Relaxed structures: Fm-3m Li2S(111) on I4/mmm Ca4P2O(101)

8 cells of Li2S(111) on 3 of Ca4P2O(101), with [21-3] along [1-3-1]; the film is strained by −2.1% and −3.0% in the plane and +1.1% along its normal. The learned potential PET-MAD placed the film on the substrate, for up to three pairs of terminations. DFT then relaxed up to 6 Å on each side of the interface, with the rest of the substrate held and the rest of the film rigid, and the same atoms of each slab alone.

The interface (60 Ca, 96 Li, 15 O, 30 P and 48 S atoms), relaxed in r2SCAN+rVV10:
249
Lattice="-6.7244 -7.8317 0 6.7244 -7.8317 0 0 0 53.76" pbc="T T F"
Ca -2.247 -9.398 6.888
Ca 2.236 -9.398 6.888
Ca -0.006 -1.566 6.888
O -4.489 -8.831 6.988
O -0.006 -8.831 6.988
O 4.477 -8.831 6.988
Ca -4.49 -6.866 8.106
Ca -0.007 -6.866 8.106
Ca 4.476 -6.866 8.106
P -2.242 -11.869 8.591
P 2.241 -11.869 8.591
P -0.001 -4.037 8.591
Ca -4.484 -10.081 8.942
Ca -0.001 -10.081 8.942
Ca 4.482 -10.081 8.942
P -2.247 -7.919 9.652
P 2.236 -7.919 9.652
P -0.005 -0.087 9.652
Ca 0.001 -12.978 10.519
Ca -2.241 -5.147 10.519
Ca 2.242 -5.147 10.519
Ca -2.241 -10.484 11.195
O 0 -10.476 11.194
Ca 2.241 -10.484 11.195
Ca 0 -2.652 11.195
O -2.241 -2.644 11.194
O 2.241 -2.644 11.194
Ca -4.483 -8.04 11.926
Ca 0 -8.04 11.926
Ca 4.483 -8.04 11.926
P -4.483 -5.297 12.745
P 0 -5.297 12.745
P 4.483 -5.297 12.745
Ca 0 -11.173 13.329
Ca -2.241 -3.341 13.329
Ca 2.241 -3.341 13.329
P -2.241 -9.217 13.913
P 2.242 -9.217 13.913
P 0 -1.385 13.913
Ca 0 -14.306 14.733
Ca -2.241 -6.474 14.733
Ca 2.242 -6.474 14.733
Ca -2.241 -11.814 15.477
O 0 -11.814 15.477
Ca 2.242 -11.814 15.477
O -2.241 -3.983 15.477
Ca 0 -3.983 15.477
O 2.241 -3.983 15.477
Ca -4.483 -9.323 16.221
Ca 0 -9.323 16.221
Ca 4.483 -9.323 16.221
P -4.483 -6.58 17.041
P 0 -6.58 17.041
P 4.483 -6.58 17.041
Ca 0 -12.456 17.625
Ca -2.241 -4.624 17.625
Ca 2.241 -4.624 17.625
P -2.241 -10.5 18.209
P 2.242 -10.5 18.209
P 0 -2.668 18.209
Ca 0 -15.589 19.028
Ca -2.241 -7.757 19.028
Ca 2.242 -7.757 19.028
O 0 -13.097 19.772
Ca -4.483 -5.266 19.772
O -2.241 -5.266 19.772
Ca 0 -5.266 19.772
O 2.241 -5.266 19.772
Ca 4.483 -5.266 19.772
Ca 0 -10.606 20.517
Ca -2.241 -2.774 20.517
Ca 2.241 -2.774 20.517
P -4.483 -7.863 21.336
P 0 -7.863 21.336
P 4.483 -7.863 21.336
Ca 0 -13.739 21.92
Ca -2.241 -5.907 21.92
Ca 2.242 -5.907 21.92
P -2.249 -11.742 22.439
P 2.245 -11.752 22.466
P 0.004 -3.894 22.458
Ca -2.192 -8.963 23.329
Ca 2.196 -8.961 23.294
Ca -0.006 -1.12 23.298
Ca 4.457 -6.554 24.031
Ca 0.021 -6.546 24.021
O -0.009 -14.48 24.087
Ca -4.474 -6.562 24.103
O -2.232 -6.595 24.094
O 2.245 -6.637 24.068
Ca -0.053 -11.873 24.627
Ca -2.165 -3.991 24.687
Ca 2.237 -3.921 24.693
P -0.041 -9.1 25.555
P 4.48 -9.056 25.824
P -4.47 -9.017 25.886
Ca -0.129 -14.917 26.325
P -2.23 -12.821 26.37
Ca -2.114 -6.942 26.355
Ca 2.259 -6.814 26.387
P 0.029 -5.051 26.387
P 2.251 -12.914 26.478
Ca 2.175 -10.248 26.821
Ca -2.16 -10.209 27.218
Ca 0.099 -2.606 27.618
Li -4.322 -8.107 28.323
Li 0.816 -12.993 28.443
Li 3.961 -8.328 28.578
Li 0.123 -6.098 28.652
Li 3.715 -4.719 28.653
Li -3.141 -4.545 28.656
Li 0.186 -10.109 29.23
S -1.03 -8.198 29.493
S 2.538 -6.48 29.536
S 2.441 -10.21 29.618
S -4.325 -10.266 29.654
S 5.997 -8.38 29.687
S -0.903 -12.016 29.793
S -4.292 -6.24 29.881
S -0.903 -4.285 29.867
Li 1.309 -8.196 30.409
Li 4.902 -6.335 30.388
Li 1.475 -4.548 30.37
Li 4.571 -10.224 30.481
Li -2.136 -10.1 30.519
Li -2.06 -6.319 30.517
Li -5.3 -8.103 30.622
Li 1.369 -12.153 30.694
Li 0.272 -2.449 30.769
Li 2.451 -10.17 32.15
Li -0.913 -8.233 32.09
Li 2.523 -6.344 32.062
Li -0.918 -12.12 32.171
Li -4.184 -10.236 32.165
Li 5.798 -8.202 32.155
Li -4.248 -6.274 32.233
Li -0.939 -4.407 32.211
S 1.354 -4.329 32.947
S -2.01 -10.178 33.031
S -5.389 -8.289 33.017
S 1.338 -8.238 32.97
S 4.719 -6.281 32.997
S -2.001 -2.364 32.986
S 1.352 -12.141 33.074
S -2.015 -6.312 33.058
Li 0.232 -14.12 33.855
Li 0.232 -10.204 33.855
Li -3.13 -8.246 33.855
Li 3.594 -8.246 33.855
Li 0.232 -6.288 33.855
Li -3.13 -4.33 33.855
Li 3.594 -4.33 33.855
Li 0.232 -2.372 33.855
Li 1.347 -12.163 35.479
Li -2.015 -10.205 35.479
Li -5.377 -8.248 35.479
Li 1.347 -8.247 35.479
Li -2.015 -6.289 35.479
Li 4.709 -6.289 35.479
Li 1.347 -4.332 35.479
Li -2.015 -2.374 35.479
S 0.23 -14.121 36.319
S 0.23 -10.205 36.319
S -3.132 -8.247 36.319
S 3.592 -8.247 36.319
S 0.23 -6.289 36.319
S -3.132 -4.331 36.319
S 3.592 -4.331 36.319
S 0.23 -2.373 36.319
Li -0.888 -12.162 37.16
Li -4.251 -10.204 37.16
Li 2.474 -10.204 37.16
Li -0.888 -8.246 37.16
Li 5.836 -8.246 37.16
Li -4.251 -6.288 37.16
Li 2.474 -6.288 37.16
Li -0.888 -4.33 37.16
Li 0.226 -14.121 38.784
Li 0.226 -10.205 38.784
Li -3.136 -8.248 38.784
Li 3.588 -8.247 38.784
Li 0.226 -6.289 38.784
Li -3.136 -4.332 38.784
Li 3.589 -4.332 38.784
Li 0.226 -2.374 38.784
S -0.891 -12.163 39.624
S -4.253 -10.205 39.624
S 2.471 -10.205 39.624
S -0.891 -8.247 39.624
S 5.834 -8.247 39.624
S -4.253 -6.289 39.624
S 2.471 -6.289 39.624
S -0.891 -4.331 39.624
Li 1.353 -12.162 40.465
Li -2.009 -10.204 40.465
Li -5.371 -8.246 40.465
Li 1.353 -8.246 40.465
Li -2.009 -6.288 40.465
Li 4.715 -6.288 40.465
Li 1.353 -4.33 40.465
Li -2.009 -2.372 40.465
Li -0.894 -12.163 42.09
Li -4.257 -10.205 42.09
Li 2.468 -10.205 42.09
Li -0.894 -8.247 42.09
Li 5.83 -8.247 42.09
Li -4.257 -6.29 42.09
Li 2.468 -6.289 42.09
Li -0.894 -4.332 42.09
S 1.349 -12.163 42.912
S -2.013 -10.205 42.912
S -5.375 -8.247 42.912
S 1.349 -8.247 42.912
S -2.013 -6.289 42.912
S 4.711 -6.289 42.912
S 1.349 -4.331 42.912
S -2.013 -2.374 42.912
Li 0.23 -14.122 43.76
Li 0.23 -10.206 43.76
Li -3.132 -8.248 43.76
Li 3.593 -8.248 43.76
Li 0.23 -6.29 43.76
Li -3.132 -4.332 43.76
Li 3.593 -4.332 43.76
Li 0.23 -2.374 43.76
Li 1.352 -12.158 45.363
Li -2.01 -10.2 45.363
Li -5.372 -8.242 45.363
Li 1.352 -8.242 45.363
Li -2.01 -6.285 45.363
Li 4.715 -6.284 45.363
Li 1.352 -4.327 45.363
Li -2.01 -2.369 45.363
S 0.23 -14.119 46.239
S 0.23 -10.203 46.239
S -3.132 -8.245 46.239
S 3.592 -8.245 46.239
S 0.23 -6.287 46.239
S -3.132 -4.329 46.239
S 3.592 -4.329 46.239
S 0.23 -2.371 46.239
Li -0.89 -12.161 46.949
Li -4.252 -10.203 46.949
Li 2.472 -10.203 46.949
Li -0.89 -8.245 46.949
Li 5.835 -8.245 46.949
Li -4.252 -6.287 46.949
Li 2.472 -6.287 46.949
Li -0.89 -4.329 46.949

The strained slab of Fm-3m Li2S(111) alone (96 Li and 48 S atoms), relaxed in r2SCAN+rVV10:
144
Lattice="-6.7244 -7.8317 0 6.7244 -7.8317 0 0 0 32" pbc="T T F"
Li 0.227 -14.123 7.031
Li 0.227 -10.209 7.029
Li -3.135 -8.25 7.029
Li 3.588 -8.249 7.027
Li 0.227 -6.288 7.031
Li -3.135 -4.335 7.028
Li 3.587 -4.336 7.03
Li 0.225 -2.376 7.028
S -0.891 -12.166 7.735
S -4.254 -10.209 7.735
S 2.472 -10.21 7.736
S -0.891 -8.252 7.736
S 5.834 -8.25 7.735
S -4.252 -6.293 7.737
S 2.471 -6.293 7.738
S -0.891 -4.334 7.738
Li 1.352 -12.165 8.607
Li -2.008 -10.209 8.604
Li 1.351 -8.253 8.606
Li -5.37 -8.249 8.606
Li -2.012 -6.294 8.607
Li 4.715 -6.292 8.606
Li 1.353 -4.33 8.609
Li -2.011 -2.376 8.609
Li -0.897 -12.167 10.208
Li -4.259 -10.212 10.207
Li 2.464 -10.21 10.209
Li -0.896 -8.25 10.209
Li 5.829 -8.251 10.21
Li -4.258 -6.295 10.211
Li 2.464 -6.294 10.21
Li -0.897 -4.335 10.209
S 1.349 -12.167 11.055
S -2.014 -10.209 11.055
S -5.375 -8.252 11.056
S 1.348 -8.252 11.056
S -2.013 -6.292 11.057
S 4.711 -6.293 11.056
S 1.349 -4.336 11.057
S -2.013 -2.377 11.057
Li 0.231 -14.124 11.878
Li 0.231 -10.209 11.878
Li -3.131 -8.251 11.878
Li 3.593 -8.251 11.878
Li 0.231 -6.293 11.878
Li -3.131 -4.335 11.878
Li 3.593 -4.335 11.878
Li 0.231 -2.377 11.878
Li 1.346 -12.168 13.503
Li -2.016 -10.21 13.503
Li -5.378 -8.252 13.503
Li 1.346 -8.252 13.503
Li -2.016 -6.294 13.503
Li 4.708 -6.294 13.503
Li 1.346 -4.336 13.503
Li -2.016 -2.378 13.503
S 0.229 -14.125 14.343
S 0.229 -10.21 14.343
S -3.133 -8.252 14.343
S 3.591 -8.252 14.343
S 0.229 -6.294 14.343
S -3.133 -4.336 14.343
S 3.591 -4.336 14.343
S 0.229 -2.378 14.343
Li -0.889 -12.167 15.183
Li -4.252 -10.209 15.183
Li 2.473 -10.209 15.183
Li -0.889 -8.251 15.183
Li 5.835 -8.251 15.183
Li -4.252 -6.293 15.183
Li 2.473 -6.293 15.183
Li -0.889 -4.335 15.183
Li 0.225 -14.126 16.808
Li 0.225 -10.21 16.808
Li -3.137 -8.252 16.808
Li 3.588 -8.252 16.808
Li 0.225 -6.294 16.808
Li -3.137 -4.336 16.808
Li 3.588 -4.336 16.808
Li 0.225 -2.378 16.808
S -0.892 -12.168 17.648
S -4.254 -10.21 17.648
S 2.47 -10.21 17.648
S -0.892 -8.252 17.648
S 5.833 -8.252 17.648
S -4.254 -6.294 17.648
S 2.47 -6.294 17.648
S -0.892 -4.336 17.648
Li 1.352 -12.167 18.488
Li -2.01 -10.209 18.488
Li -5.372 -8.251 18.488
Li 1.352 -8.251 18.488
Li -2.01 -6.293 18.488
Li 4.714 -6.293 18.488
Li 1.352 -4.335 18.488
Li -2.01 -2.377 18.488
Li -0.895 -12.168 20.113
Li -4.258 -10.21 20.113
Li 2.467 -10.21 20.113
Li -0.895 -8.252 20.113
Li 5.829 -8.252 20.113
Li -4.258 -6.294 20.113
Li 2.467 -6.294 20.113
Li -0.895 -4.336 20.113
S 1.348 -12.168 20.935
S -2.014 -10.21 20.935
S -5.376 -8.252 20.935
S 1.348 -8.252 20.935
S -2.014 -6.294 20.935
S 4.71 -6.294 20.935
S 1.348 -4.336 20.935
S -2.014 -2.378 20.935
Li 0.229 -14.126 21.784
Li 0.229 -10.21 21.784
Li -3.133 -8.253 21.784
Li 3.592 -8.253 21.784
Li 0.229 -6.295 21.784
Li -3.133 -4.337 21.784
Li 3.592 -4.337 21.784
Li 0.229 -2.379 21.784
Li 1.351 -12.163 23.387
Li -2.011 -10.205 23.387
Li -5.373 -8.247 23.387
Li 1.351 -8.247 23.387
Li -2.011 -6.289 23.387
Li 4.714 -6.289 23.387
Li 1.351 -4.331 23.387
Li -2.011 -2.373 23.387
S 0.229 -14.124 24.262
S 0.229 -10.208 24.262
S -3.133 -8.25 24.262
S 3.591 -8.25 24.262
S 0.229 -6.292 24.262
S -3.133 -4.334 24.262
S 3.591 -4.334 24.262
S 0.229 -2.376 24.262
Li -0.891 -12.166 24.973
Li -4.253 -10.208 24.973
Li 2.471 -10.208 24.973
Li -0.891 -8.25 24.973
Li 5.833 -8.25 24.973
Li -4.253 -6.292 24.973
Li 2.471 -6.292 24.973
Li -0.891 -4.334 24.973
